Relaxed crystal structures

Ni3InSnS2 (R-3m), relaxed in r2SCAN:
{"group": "R-3m", "cell": {"a": 5.397, "c": 13.343}, "sites": [["Ni", "9d", 0.5, 0, 0.5], ["In", "3a", 0, 0, 0], ["Sn", "3b", 0, 0, 0.5], ["S", "6c", 0, 0, 0.2795]]}

Ni3CdInS2 (R-3m), relaxed in r2SCAN:
{"group": "R-3m", "cell": {"a": 5.303, "c": 13.888}, "sites": [["Ni", "9d", 0.5, 0, 0.5], ["Cd", "3a", 0, 0, 0], ["In", "3b", 0, 0, 0.5], ["S", "6c", 0, 0, 0.2748]]}

Ni3CdInS2 (R-3m), relaxed in r2SCAN:
{"group": "R-3m", "cell": {"a": 5.369, "c": 13.541}, "sites": [["Ni", "9d", 0.5, 0, 0.5], ["In", "3a", 0, 0, 0], ["Cd", "3b", 0, 0, 0.5], ["S", "6c", 0, 0, 0.2751]]}

Ni3HgInS2 (R-3m), relaxed in r2SCAN:
{"group": "R-3m", "cell": {"a": 5.396, "c": 13.581}, "sites": [["Ni", "9d", 0.5, 0, 0.5], ["Hg", "3a", 0, 0, 0], ["In", "3b", 0, 0, 0.5], ["S", "6c", 0, 0, 0.2747]]}

Ni3ZnInS2 (R-3m), relaxed in r2SCAN:
{"group": "R-3m", "cell": {"a": 5.165, "c": 13.764}, "sites": [["Ni", "9d", 0.5, 0, 0.5], ["In", "3a", 0, 0, 0], ["Zn", "3b", 0, 0, 0.5], ["S", "6c", 0, 0, 0.2775]]}

Ni3CdInS2 (R-3m), relaxed in PBEsol:
{"group": "R-3m", "cell": {"a": 5.315, "c": 13.425}, "sites": [["Ni", "9d", 0.5, 0, 0.5], ["In", "3a", 0, 0, 0], ["Cd", "3b", 0, 0, 0.5], ["S", "6c", 0, 0, 0.2767]]}

Ni3CdGaS2 (R-3m), relaxed in r2SCAN:
{"group": "R-3m", "cell": {"a": 5.077, "c": 14.33}, "sites": [["Ni", "9d", 0.5, 0, 0.5], ["Cd", "3a", 0, 0, 0], ["Ga", "3b", 0, 0, 0.5], ["S", "6c", 0, 0, 0.277]]}

Ni3HgGaS2 (R-3m), relaxed in r2SCAN:
{"group": "R-3m", "cell": {"a": 5.182, "c": 13.926}, "sites": [["Ni", "9d", 0.5, 0, 0.5], ["Hg", "3a", 0, 0, 0], ["Ga", "3b", 0, 0, 0.5], ["S", "6c", 0, 0, 0.2773]]}

NaNi3SnS2 (R-3m), relaxed in r2SCAN:
{"group": "R-3m", "cell": {"a": 5.141, "c": 16.251}, "sites": [["Ni", "9d", 0.5, 0, 0.5], ["Na", "3a", 0, 0, 0], ["Sn", "3b", 0, 0, 0.5], ["S", "6c", 0, 0, 0.2655]]}

Ni3CdSnS2 (R-3m), relaxed in PBEsol:
{"group": "R-3m", "cell": {"a": 5.28, "c": 13.49}, "sites": [["Ni", "9d", 0.5, 0, 0.5], ["Cd", "3a", 0, 0, 0], ["Sn", "3b", 0, 0, 0.5], ["S", "6c", 0, 0, 0.2796]]}

Ni3CdTlS2 (R-3m), relaxed in PBEsol:
{"group": "R-3m", "cell": {"a": 5.311, "c": 13.814}, "sites": [["Ni", "9d", 0.5, 0, 0.5], ["Cd", "3a", 0, 0, 0], ["Tl", "3b", 0, 0, 0.5], ["S", "6c", 0, 0, 0.2753]]}

Ni3ZnInS2 (R-3m), relaxed in r2SCAN:
{"group": "R-3m", "cell": {"a": 5.309, "c": 13.088}, "sites": [["Ni", "9d", 0.5, 0, 0.5], ["Zn", "3a", 0, 0, 0], ["In", "3b", 0, 0, 0.5], ["S", "6c", 0, 0, 0.2793]]}
